Relaxed structures: Cmcm CaSO4(100) on I41/a NbO2(100)

2 cells of CaSO4(100) on 1 of NbO2(100), with [010] along [001]; the film is strained by −1.8% and −3.1% in the plane and +1.4% along its normal. The learned potential PET-MAD placed the film on the substrate, for up to three pairs of terminations. DFT then relaxed up to 6 Å on each side of the interface, with the rest of the substrate held and the rest of the film rigid, and the same atoms of each slab alone.

The interface (24 Ca, 64 Nb, 224 O and 24 S atoms), relaxed in r2SCAN+rVV10:
336
Lattice="5.9858 0 0 0 13.6852 0 0 0 61.44" pbc="T T F"
O 2.247 1.688 6.878
O 5.225 1.68 6.852
O 2.239 8.528 6.878
O 5.245 8.522 6.852
O 3.689 6.521 7.922
O 0.797 13.363 7.918
Nb 0.73 1.835 8.01
O 3.688 3.659 7.967
O 0.794 6.401 8.017
Nb 3.754 8.677 8.012
O 0.803 10.501 7.966
O 3.689 13.244 8.02
Nb 3.747 1.511 8.065
O 0.775 3.794 8.062
Nb 0.737 8.352 8.062
O 3.709 10.637 8.059
Nb 5.046 5.095 8.372
Nb 5.429 11.939 8.364
Nb 2.394 5.099 8.541
Nb 2.096 11.942 8.544
O 2.241 1.684 9.48
O 5.243 1.673 9.467
O 2.243 8.525 9.481
O 5.228 8.515 9.466
O 5.508 5.253 10.158
O 4.971 12.094 10.152
O 2.179 5.16 10.356
O 2.309 12 10.358
O 0.789 0.217 11.543
Nb 2.046 1.789 11.517
O 3.749 3.117 11.504
O 3.696 7.058 11.546
Nb 2.44 8.63 11.515
O 0.732 9.96 11.502
O 3.704 0.452 11.573
O 0.727 3.298 11.57
Nb 3.945 5.079 11.568
O 0.78 7.298 11.577
O 3.75 10.142 11.569
Nb 0.543 11.921 11.568
Nb 5.366 1.757 11.738
Nb 5.105 8.603 11.74
Nb 0.636 5.369 11.768
Nb 3.858 12.209 11.763
O 2.236 5.128 13.002
O 2.253 11.971 13.002
O 5.288 5.133 13.159
O 5.187 11.976 13.159
O 2.295 1.71 13.508
O 2.194 8.552 13.508
O 5.229 1.714 13.665
O 5.246 8.557 13.665
Nb 2.424 5.131 14.913
Nb 2.066 11.974 14.913
Nb 3.587 1.562 15.039
Nb 0.927 1.842 15.044
O 3.792 3.596 15.046
O 0.74 3.753 15.041
O 0.733 6.486 15.038
O 3.807 6.674 15.05
Nb 0.902 8.405 15.039
Nb 3.562 8.685 15.044
O 0.698 10.439 15.046
O 3.749 10.595 15.041
O 3.756 13.328 15.038
O 0.683 13.516 15.05
Nb 5.084 5.126 15.193
Nb 5.391 11.969 15.193
O 5.222 1.717 16.398
O 5.253 8.56 16.398
O 2.31 1.705 16.586
O 2.179 8.548 16.586
O 2.179 5.137 16.924
O 2.31 11.98 16.924
O 5.253 5.126 17.112
O 5.222 11.968 17.112
Nb 5.391 1.716 18.317
Nb 5.084 8.559 18.317
O 0.683 0.169 18.46
O 3.756 0.357 18.472
O 3.749 3.09 18.469
O 0.698 3.247 18.465
Nb 3.562 5.001 18.467
Nb 0.902 5.28 18.471
O 3.807 7.011 18.46
O 0.733 7.2 18.472
O 0.74 9.933 18.469
O 3.792 10.089 18.465
Nb 0.927 11.843 18.467
Nb 3.587 12.123 18.471
Nb 2.066 1.711 18.597
Nb 2.424 8.554 18.597
O 5.246 5.128 19.845
O 5.229 11.971 19.845
O 2.194 5.133 20.002
O 2.295 11.976 20.002
O 5.187 1.71 20.351
O 5.288 8.552 20.351
O 2.253 1.714 20.508
O 2.236 8.557 20.508
Nb 5.059 5.131 21.756
Nb 5.416 11.974 21.756
Nb 3.895 1.562 21.881
Nb 0.569 1.842 21.886
O 3.69 3.596 21.888
O 0.756 3.753 21.884
O 0.763 6.486 21.881
O 3.676 6.674 21.893
Nb 0.595 8.405 21.881
Nb 3.92 8.685 21.886
O 0.799 10.439 21.888
O 3.733 10.595 21.884
O 3.726 13.328 21.881
O 0.814 13.516 21.893
Nb 2.398 5.126 22.036
Nb 2.091 11.969 22.036
O 2.26 1.717 23.241
O 2.229 8.56 23.241
O 5.172 1.705 23.429
O 5.303 8.548 23.429
O 5.303 5.137 23.767
O 5.172 11.98 23.767
O 2.229 5.126 23.955
O 2.26 11.968 23.955
Nb 2.091 1.716 25.16
Nb 2.398 8.559 25.16
O 0.814 0.169 25.303
O 3.726 0.357 25.315
O 3.733 3.09 25.312
O 0.799 3.247 25.307
Nb 3.92 5.001 25.309
Nb 0.595 5.28 25.314
O 3.676 7.011 25.303
O 0.763 7.2 25.315
O 0.756 9.933 25.312
O 3.69 10.089 25.307
Nb 0.569 11.843 25.309
Nb 3.895 12.123 25.314
Nb 5.416 1.711 25.44
Nb 5.059 8.554 25.44
O 2.236 5.128 26.688
O 2.253 11.971 26.688
O 5.288 5.133 26.845
O 5.187 11.976 26.845
O 2.295 1.71 27.194
O 2.194 8.552 27.194
O 5.229 1.714 27.351
O 5.246 8.557 27.351
Nb 2.35 5.14 28.604
Nb 3.58 1.562 28.733
Nb 0.933 1.826 28.702
O 3.771 6.669 28.743
Nb 0.91 8.444 28.712
Nb 3.553 8.708 28.68
O 3.776 10.587 28.707
Nb 2.078 11.97 28.7
O 0.691 13.575 28.737
O 3.75 3.616 28.781
O 0.717 3.8 28.794
Nb 5.041 5.135 28.805
O 0.703 6.477 28.806
O 0.682 10.377 28.765
Nb 5.44 11.977 28.85
O 3.769 13.35 28.782
O 5.258 1.795 30.095
O 5.178 8.566 30.069
O 2.248 1.72 30.283
O 2.253 8.506 30.292
O 2.345 5.181 30.767
O 5.172 5.184 30.829
O 2.487 11.842 30.758
O 5.049 11.889 30.826
Nb 0.815 11.868 31.79
O 0.639 0.158 31.934
Nb 5.082 8.595 31.898
Nb 5.365 1.746 31.955
Nb 0.869 5.281 32.06
Nb 1.994 1.7 32.244
O 0.721 3.277 32.16
O 0.613 7.262 32.205
Nb 2.365 8.542 32.216
O 0.72 9.878 32.184
O 3.796 0.424 32.401
O 3.665 3.047 32.41
Nb 3.835 4.997 32.359
Nb 3.792 12.142 32.409
O 3.819 7.15 32.476
O 3.72 9.951 32.599
O 2.149 12.149 33.239
O 2.249 5.31 33.324
O 5.343 11.892 33.426
O 5.346 5.062 33.458
O 1.95 1.04 34.474
O 2.054 7.902 34.506
O 1.832 3.789 35.099
O 1.857 10.619 35.082
O 5.815 2.033 35.154
O 5.883 8.848 35.188
S 0.888 1.05 35.522
S 0.97 7.878 35.528
O 0.27 6.587 35.617
Ca 5.726 11.221 35.625
O 3.543 12.298 35.713
O 0.17 13.463 35.656
Ca 5.725 4.38 35.803
O 3.545 5.446 35.764
Ca 3.88 0.869 36.007
Ca 3.943 7.723 36.014
S 2.755 4.234 36.128
S 2.776 11.075 36.103
O 3.765 3.168 36.343
O 3.805 10.024 36.311
O 1.571 1.356 36.799
O 1.629 8.157 36.827
O 1.96 4.537 37.332
O 2 11.383 37.316
O 4.916 1.22 38.192
O 4.931 4.758 38.206
O 4.923 8.045 38.195
O 4.918 11.607 38.204
O 3.116 0.095 39.327
Ca 1.029 1.269 39.344
O 3.138 2.438 39.317
O 3.119 6.931 39.336
Ca 1.036 8.122 39.331
O 3.145 9.276 39.307
S 4.021 1.261 39.373
O 0.623 3.504 39.45
S 5.757 4.707 39.42
S 4.024 8.098 39.374
O 0.619 10.349 39.437
S 5.749 11.551 39.41
Ca 2.757 4.68 39.498
O 0.672 5.872 39.486
Ca 2.757 11.52 39.485
O 0.671 12.715 39.478
O 4.843 1.275 40.597
O 4.862 4.692 40.596
O 4.843 8.117 40.597
O 4.862 11.534 40.596
O 1.85 1.271 41.727
O 1.868 4.694 41.726
O 1.85 8.113 41.727
O 1.868 11.537 41.726
O 0.118 0.087 42.923
S 0.992 1.272 42.922
Ca 3.995 1.272 42.922
O 0.116 2.459 42.919
O 3.602 3.508 42.922
S 2.727 4.694 42.921
Ca 5.71 4.695 42.922
O 3.601 5.88 42.923
O 0.118 6.929 42.923
S 0.992 8.115 42.922
Ca 3.995 8.115 42.922
O 0.116 9.302 42.919
O 3.602 10.35 42.922
S 2.727 11.537 42.921
Ca 5.71 11.537 42.922
O 3.601 12.723 42.923
O 1.851 1.275 44.117
O 1.869 4.692 44.117
O 1.851 8.117 44.117
O 1.869 11.534 44.117
O 4.843 1.271 45.247
O 4.861 4.694 45.246
O 4.843 8.113 45.247
O 4.861 11.537 45.246
O 3.111 0.087 46.443
Ca 1.002 1.272 46.442
S 3.985 1.272 46.443
O 3.109 2.459 46.44
O 0.609 3.508 46.443
Ca 2.717 4.695 46.442
S 5.72 4.694 46.441
O 0.608 5.88 46.444
O 3.111 6.929 46.443
Ca 1.002 8.115 46.442
S 3.985 8.115 46.443
O 3.109 9.302 46.44
O 0.609 10.35 46.443
Ca 2.717 11.537 46.442
S 5.72 11.537 46.441
O 0.608 12.723 46.444
O 4.843 1.275 47.638
O 4.862 4.692 47.637
O 4.843 8.117 47.638
O 4.862 11.534 47.637
O 1.85 1.271 48.768
O 1.868 4.694 48.766
O 1.85 8.113 48.768
O 1.868 11.537 48.766
O 0.117 0.095 49.984
S 1.001 1.273 49.967
Ca 4.005 1.274 49.985
O 0.117 2.451 49.979
O 3.602 3.516 49.979
S 2.718 4.694 49.965
Ca 5.698 4.695 49.986
O 3.601 5.873 49.981
O 0.117 6.938 49.984
S 1.001 8.116 49.967
Ca 4.005 8.117 49.985
O 0.117 9.294 49.979
O 3.602 10.359 49.979
S 2.718 11.536 49.965
Ca 5.698 11.537 49.986
O 3.601 12.715 49.981
O 1.874 1.276 51.158
O 1.846 4.693 51.157
O 1.874 8.119 51.158
O 1.846 11.536 51.157
O 4.748 1.277 52.29
O 4.957 4.696 52.292
O 4.748 8.119 52.29
O 4.957 11.539 52.292
Ca 0.961 1.278 53.379
Ca 2.755 4.699 53.377
Ca 0.961 8.121 53.379
Ca 2.755 11.542 53.377
O 3.08 0.111 53.632
S 3.998 1.278 53.58
O 3.08 2.444 53.628
O 0.639 3.533 53.635
S 5.706 4.699 53.583
O 0.639 5.866 53.631
O 3.08 6.954 53.632
S 3.998 8.12 53.58
O 3.08 9.287 53.628
O 0.639 10.375 53.635
S 5.706 11.542 53.583
O 0.639 12.709 53.631
O 4.962 1.279 54.667
O 4.741 4.701 54.669
O 4.962 8.122 54.667
O 4.741 11.544 54.669

The strained slab of Cmcm CaSO4(100) alone (24 Ca, 96 O and 24 S atoms), relaxed in r2SCAN+rVV10:
144
Lattice="5.9858 0 0 0 13.6852 0 0 0 33.6" pbc="T T F"
O 1.904 1.314 6.818
O 1.704 4.734 6.816
O 1.904 8.156 6.818
O 1.704 11.577 6.816
O 0.026 0.146 7.859
S 0.944 1.312 7.908
O 0.027 2.48 7.861
O 3.582 3.567 7.857
S 2.664 4.734 7.905
O 3.582 5.901 7.858
O 0.026 6.988 7.859
S 0.944 8.155 7.908
O 0.027 9.322 7.861
O 3.582 10.409 7.857
S 2.664 11.577 7.905
O 3.582 12.744 7.858
Ca 3.898 1.313 8.095
Ca 5.696 4.734 8.094
Ca 3.898 8.155 8.095
Ca 5.696 11.576 8.094
O 1.697 1.311 9.196
O 1.912 4.733 9.194
O 1.697 8.153 9.196
O 1.912 11.576 9.194
O 4.802 1.309 10.324
O 4.791 4.73 10.323
O 4.802 8.152 10.324
O 4.791 11.572 10.323
O 3.048 0.131 11.508
Ca 0.951 1.308 11.496
S 3.932 1.309 11.519
O 3.047 2.486 11.508
O 0.561 3.552 11.505
Ca 2.657 4.73 11.494
S 5.662 4.729 11.518
O 0.56 5.908 11.508
O 3.048 6.973 11.508
Ca 0.951 8.151 11.496
S 3.932 8.152 11.519
O 3.047 9.329 11.508
O 0.561 10.395 11.505
Ca 2.657 11.573 11.494
S 5.662 11.572 11.518
O 0.56 12.75 11.508
O 4.788 1.309 12.716
O 4.806 4.726 12.716
O 4.788 8.152 12.716
O 4.806 11.569 12.716
O 1.795 1.305 13.846
O 1.812 4.729 13.845
O 1.795 8.148 13.846
O 1.812 11.572 13.845
O 0.062 0.121 15.042
S 0.936 1.307 15.041
Ca 3.939 1.307 15.041
O 0.06 2.494 15.039
O 3.546 3.542 15.041
S 2.671 4.728 15.04
Ca 5.654 4.729 15.041
O 3.545 5.915 15.043
O 0.062 6.964 15.042
S 0.936 8.15 15.041
Ca 3.939 8.149 15.041
O 0.06 9.337 15.039
O 3.546 10.385 15.041
S 2.671 11.571 15.04
Ca 5.654 11.572 15.041
O 3.545 12.757 15.043
O 1.795 1.309 16.237
O 1.813 4.726 16.236
O 1.795 8.152 16.237
O 1.813 11.569 16.236
O 4.788 1.305 17.366
O 4.805 4.729 17.365
O 4.788 8.148 17.366
O 4.805 11.572 17.365
O 3.055 0.121 18.562
Ca 0.946 1.307 18.561
S 3.929 1.307 18.562
O 3.053 2.494 18.559
O 0.554 3.542 18.562
Ca 2.661 4.729 18.561
S 5.664 4.728 18.56
O 0.552 5.915 18.563
O 3.055 6.964 18.562
Ca 0.946 8.149 18.561
S 3.929 8.15 18.562
O 3.053 9.337 18.559
O 0.554 10.385 18.562
Ca 2.661 11.572 18.561
S 5.664 11.571 18.56
O 0.552 12.757 18.563
O 4.788 1.309 19.757
O 4.806 4.726 19.756
O 4.788 8.152 19.757
O 4.806 11.569 19.756
O 1.795 1.305 20.887
O 1.812 4.729 20.886
O 1.795 8.148 20.887
O 1.812 11.572 20.886
O 0.061 0.13 22.103
S 0.945 1.307 22.086
Ca 3.949 1.308 22.104
O 0.061 2.486 22.098
O 3.546 3.551 22.098
S 2.662 4.728 22.084
Ca 5.643 4.729 22.106
O 3.545 5.907 22.1
O 0.061 6.973 22.103
S 0.945 8.15 22.086
Ca 3.949 8.151 22.104
O 0.061 9.328 22.098
O 3.546 10.393 22.098
S 2.662 11.571 22.084
Ca 5.643 11.572 22.106
O 3.545 12.75 22.1
O 1.818 1.311 23.277
O 1.791 4.727 23.276
O 1.818 8.153 23.277
O 1.791 11.57 23.276
O 4.692 1.311 24.409
O 4.902 4.731 24.412
O 4.692 8.154 24.409
O 4.902 11.574 24.412
Ca 0.906 1.313 25.498
Ca 2.699 4.734 25.496
Ca 0.906 8.155 25.498
Ca 2.699 11.576 25.496
S 3.942 1.312 25.699
O 3.024 2.479 25.747
S 5.65 4.734 25.702
O 0.583 5.901 25.75
S 3.942 8.155 25.699
O 3.024 9.321 25.747
S 5.65 11.576 25.702
O 0.583 12.743 25.75
O 3.024 0.146 25.751
O 0.584 3.567 25.754
O 3.024 6.989 25.751
O 0.584 10.41 25.754
O 4.906 1.314 26.786
O 4.685 4.736 26.788
O 4.906 8.156 26.786
O 4.685 11.578 26.788

The interface (24 Ca, 64 Nb, 224 O and 24 S atoms), relaxed in r2SCAN+rVV10:
336
Lattice="5.9858 0 0 0 13.6852 0 0 0 61.44" pbc="T T F"
O 5.246 5.159 6.838
O 5.226 12.002 6.837
O 2.233 5.157 6.873
O 2.253 11.996 6.873
O 0.7 0.311 7.897
O 0.696 3.177 7.928
O 3.791 7.154 7.898
O 3.791 10.02 7.929
O 3.783 0.438 7.995
O 3.759 3.042 8.027
Nb 3.761 5 7.997
O 0.705 7.281 7.995
O 0.723 9.885 8.029
Nb 0.722 11.843 7.996
Nb 0.733 5.329 8.056
Nb 3.751 12.172 8.058
Nb 2.052 1.737 8.335
Nb 2.44 8.581 8.331
Nb 5.388 1.738 8.507
Nb 5.089 8.579 8.513
O 5.229 5.137 9.457
O 2.248 5.172 9.472
O 2.238 12.019 9.472
O 5.244 11.978 9.457
O 2.506 1.6 10.13
O 1.983 8.455 10.127
O 5.174 1.679 10.317
O 5.3 8.516 10.322
Nb 0.946 1.758 11.546
O 3.784 3.545 11.547
O 0.76 3.716 11.504
Nb 2.452 5.073 11.518
Nb 3.54 8.605 11.543
O 0.708 10.391 11.548
O 3.723 10.561 11.502
Nb 2.036 11.924 11.518
O 0.725 6.392 11.555
O 3.836 6.625 11.556
O 3.765 13.233 11.556
O 0.636 13.468 11.557
Nb 3.626 1.474 11.732
Nb 5.11 5.058 11.729
Nb 0.864 8.317 11.73
Nb 5.362 11.897 11.73
O 5.222 1.717 12.958
O 5.253 8.56 12.958
O 2.31 1.705 13.146
O 2.179 8.548 13.146
O 2.179 5.137 13.484
O 2.31 11.98 13.484
O 5.253 5.126 13.672
O 5.222 11.968 13.672
Nb 5.391 1.716 14.877
Nb 5.084 8.559 14.877
O 0.683 0.169 15.02
O 3.756 0.357 15.032
O 3.749 3.09 15.029
O 0.698 3.247 15.025
Nb 3.562 5.001 15.027
Nb 0.902 5.28 15.031
O 3.807 7.011 15.02
O 0.733 7.2 15.032
O 0.74 9.933 15.029
O 3.792 10.089 15.025
Nb 0.927 11.843 15.027
Nb 3.587 12.123 15.031
Nb 2.066 1.711 15.157
Nb 2.424 8.554 15.157
O 5.246 5.128 16.405
O 5.229 11.971 16.405
O 2.194 5.133 16.562
O 2.295 11.976 16.562
O 5.187 1.71 16.911
O 5.288 8.552 16.911
O 2.253 1.714 17.068
O 2.236 8.557 17.068
Nb 5.059 5.131 18.316
Nb 5.416 11.974 18.316
Nb 3.895 1.562 18.442
Nb 0.569 1.842 18.446
O 3.69 3.596 18.448
O 0.756 3.753 18.444
O 0.763 6.486 18.441
Nb 0.595 8.405 18.442
Nb 3.92 8.685 18.446
O 0.799 10.439 18.448
O 3.733 10.595 18.444
O 3.726 13.328 18.441
O 3.676 6.674 18.453
O 0.814 13.516 18.453
Nb 2.398 5.126 18.596
Nb 2.091 11.969 18.596
O 2.26 1.717 19.801
O 2.229 8.56 19.801
O 5.172 1.705 19.989
O 5.303 8.548 19.989
O 5.303 5.137 20.327
O 5.172 11.98 20.327
O 2.229 5.126 20.515
O 2.26 11.968 20.515
Nb 2.091 1.716 21.72
Nb 2.398 8.559 21.72
O 0.814 0.169 21.863
O 3.726 0.357 21.875
O 3.733 3.09 21.872
O 0.799 3.247 21.867
Nb 3.92 5.001 21.869
Nb 0.595 5.28 21.874
O 3.676 7.011 21.863
O 0.763 7.2 21.875
O 0.756 9.933 21.872
O 3.69 10.089 21.867
Nb 0.569 11.843 21.869
Nb 3.895 12.123 21.874
Nb 5.416 1.711 22
Nb 5.059 8.554 22
O 2.236 5.128 23.248
O 2.253 11.971 23.248
O 5.288 5.133 23.404
O 5.187 11.976 23.404
O 2.295 1.71 23.754
O 2.194 8.552 23.754
O 5.229 1.714 23.91
O 5.246 8.557 23.91
Nb 2.424 5.131 25.158
Nb 2.066 11.974 25.158
Nb 3.587 1.562 25.284
Nb 0.927 1.842 25.289
O 3.792 3.596 25.291
O 0.74 3.753 25.286
O 0.733 6.486 25.283
O 3.807 6.674 25.295
Nb 0.902 8.405 25.284
Nb 3.562 8.685 25.289
O 0.698 10.439 25.291
O 3.749 10.595 25.286
O 3.756 13.328 25.283
O 0.683 13.516 25.295
Nb 5.084 5.126 25.438
Nb 5.391 11.969 25.438
O 5.222 1.717 26.643
O 5.253 8.56 26.643
O 2.31 1.705 26.831
O 2.179 8.548 26.831
O 2.179 5.137 27.169
O 2.31 11.98 27.169
O 5.253 5.126 27.357
O 5.222 11.968 27.357
Nb 5.14 8.556 28.563
O 0.686 0.126 28.693
Nb 5.393 1.719 28.685
O 3.746 3.115 28.698
O 0.654 3.319 28.742
Nb 3.56 4.997 28.662
Nb 0.91 5.25 28.706
O 3.842 7.029 28.682
Nb 0.921 11.87 28.684
Nb 3.583 12.128 28.726
O 3.752 0.332 28.759
Nb 2.026 1.727 28.811
O 0.739 7.215 28.788
Nb 2.451 8.551 28.771
O 0.76 9.889 28.785
O 3.833 10.071 28.781
O 5.171 5.201 30.054
O 5.277 11.984 30.083
O 2.268 5.16 30.282
O 2.238 11.916 30.262
O 2.435 1.763 30.762
O 4.998 1.802 30.77
O 2.359 8.428 30.762
O 5.168 8.471 30.798
Nb 0.739 1.83 31.773
Nb 5.091 5.17 31.884
Nb 0.811 8.44 32.047
O 0.632 10.412 32.023
Nb 5.369 11.995 31.951
O 0.757 13.541 32.027
O 0.65 3.824 32.056
Nb 2.366 5.101 32.216
Nb 1.991 11.948 32.23
O 0.707 6.414 32.303
Nb 3.834 8.692 32.316
O 3.781 10.648 32.336
Nb 3.752 1.564 32.383
O 3.685 13.287 32.403
O 3.855 3.772 32.576
O 3.705 6.546 32.551
O 2.158 1.933 33.219
O 2.217 8.72 33.274
O 5.34 1.612 33.398
O 5.326 8.482 33.438
O 2.001 4.503 34.496
O 1.976 11.263 34.45
O 1.868 0.32 35.028
O 1.793 7.234 35.078
O 5.826 12.254 35.078
O 5.851 5.448 35.238
S 0.936 4.462 35.533
S 0.897 11.283 35.482
Ca 5.74 0.959 35.617
O 0.228 3.177 35.605
O 0.183 10.007 35.618
O 3.544 2.003 35.695
O 3.522 8.867 35.747
Ca 5.69 7.775 35.794
Ca 3.915 4.266 35.968
Ca 3.885 11.134 35.982
S 2.771 0.782 36.067
S 2.728 7.652 36.102
O 3.733 6.58 36.297
O 3.8 13.419 36.292
O 1.618 4.713 36.826
O 1.56 11.606 36.764
O 1.971 1.078 37.268
O 1.948 7.949 37.319
O 4.902 1.314 38.18
O 4.903 4.608 38.169
O 4.915 8.142 38.184
O 4.903 11.439 38.169
O 3.104 3.482 39.309
S 4.007 4.649 39.35
Ca 1.018 4.658 39.312
O 3.125 5.827 39.296
O 3.099 10.323 39.308
Ca 1.014 11.511 39.321
S 4.006 11.489 39.349
O 3.126 12.666 39.285
O 0.602 0.054 39.409
S 5.732 1.256 39.387
O 0.61 6.894 39.429
S 5.742 8.095 39.398
Ca 2.738 1.228 39.452
O 0.656 2.417 39.457
Ca 2.742 8.066 39.478
O 0.654 9.263 39.465
O 4.846 1.238 40.573
O 4.827 4.663 40.574
O 4.846 8.08 40.573
O 4.827 11.506 40.574
O 1.851 1.24 41.703
O 1.834 4.659 41.704
O 1.851 8.083 41.703
O 1.834 11.502 41.704
O 3.586 0.054 42.899
S 2.71 1.24 42.898
Ca 5.693 1.241 42.899
O 3.584 2.426 42.9
O 0.102 3.475 42.9
S 0.976 4.661 42.899
Ca 3.979 4.661 42.898
O 0.099 5.848 42.896
O 3.586 6.896 42.899
S 2.71 8.082 42.898
Ca 5.693 8.084 42.899
O 3.584 9.269 42.9
O 0.102 10.318 42.9
S 0.976 11.504 42.899
Ca 3.979 11.504 42.898
O 0.099 12.691 42.896
O 1.853 1.238 44.094
O 1.834 4.663 44.094
O 1.853 8.08 44.094
O 1.834 11.506 44.094
O 4.844 1.24 45.223
O 4.827 4.659 45.224
O 4.844 8.083 45.223
O 4.827 11.502 45.224
O 0.593 0.054 46.419
Ca 2.7 1.241 46.419
S 5.703 1.24 46.418
O 0.592 2.426 46.42
O 3.095 3.475 46.42
Ca 0.986 4.661 46.419
S 3.968 4.661 46.419
O 3.092 5.848 46.416
O 0.593 6.896 46.419
Ca 2.7 8.084 46.419
S 5.703 8.082 46.418
O 0.592 9.269 46.42
O 3.095 10.318 46.42
Ca 0.986 11.504 46.419
S 3.968 11.504 46.419
O 3.092 12.691 46.416
O 4.846 1.238 47.614
O 4.827 4.663 47.615
O 4.846 8.08 47.614
O 4.827 11.506 47.615
O 1.851 1.24 48.743
O 1.834 4.659 48.744
O 1.851 8.083 48.743
O 1.834 11.502 48.744
S 2.701 1.24 49.942
S 0.984 4.662 49.944
S 2.701 8.082 49.942
S 0.984 11.504 49.944
O 3.586 0.062 49.955
Ca 5.682 1.241 49.963
O 3.584 2.419 49.958
O 0.1 3.484 49.961
Ca 3.988 4.662 49.962
O 0.101 5.84 49.956
O 3.586 6.905 49.955
Ca 5.682 8.083 49.963
O 3.584 9.261 49.958
O 0.1 10.327 49.961
Ca 3.988 11.505 49.962
O 0.101 12.682 49.956
O 1.83 1.239 51.133
O 1.857 4.665 51.135
O 1.83 8.081 51.133
O 1.857 11.508 51.135
O 4.941 1.242 52.269
O 4.731 4.665 52.267
O 4.941 8.085 52.269
O 4.731 11.508 52.267
Ca 2.738 1.245 53.354
Ca 0.945 4.667 53.356
Ca 2.738 8.088 53.354
Ca 0.945 11.51 53.356
O 0.623 0.079 53.612
S 5.689 1.245 53.559
O 0.622 2.412 53.608
O 3.063 3.5 53.609
S 3.982 4.666 53.556
O 3.063 5.833 53.604
O 0.623 6.921 53.612
S 5.689 8.088 53.559
O 0.622 9.255 53.608
O 3.063 10.343 53.609
S 3.982 11.509 53.556
O 3.063 12.675 53.604
O 4.725 1.247 54.646
O 4.946 4.668 54.644
O 4.725 8.09 54.646
O 4.946 11.511 54.644
